Relaxed structures: Sb4Te3

In Sb4Te3, a fraction x of the Sb atoms was replaced by As. Every composition used one cell of 14 atoms with 8 of these sites, and the atoms and the lattice relaxed.

Sb4Te3 (C2/m), relaxed in rev-vdW-DF2 (VASP):
{"group": "C2/m", "cell": {"a": 7.509, "b": 4.351, "c": 14.027, "beta": 100.42}, "sites": [["Sb", "4i", 0.1477, 0, 0.4435], ["Sb", "4i", 0.2149, 0.5, 0.1425], ["Te", "2a", 0, 0, 0], ["Te", "4i", 0.077, 0.5, 0.7335]]}

SbAs3Te3 (Cm), relaxed in rev-vdW-DF2 (VASP):
{"group": "Cm", "cell": {"a": 7.105, "b": 4.116, "c": 13.377, "beta": 100.36}, "sites": [["As", "2a", 0.214, 0.5, 0.1368], ["As", "2a", 0.2848, 0, 0.857], ["As", "2a", 0.3533, 0.5, 0.5598], ["Sb", "2a", 0.15, 0, 0.451], ["Te", "2a", 0.0773, 0.5, 0.7369], ["Te", "2a", 0.4211, 0, 0.2593], ["Te", "2a", 0.4996, 0.5, 0.9993]]}
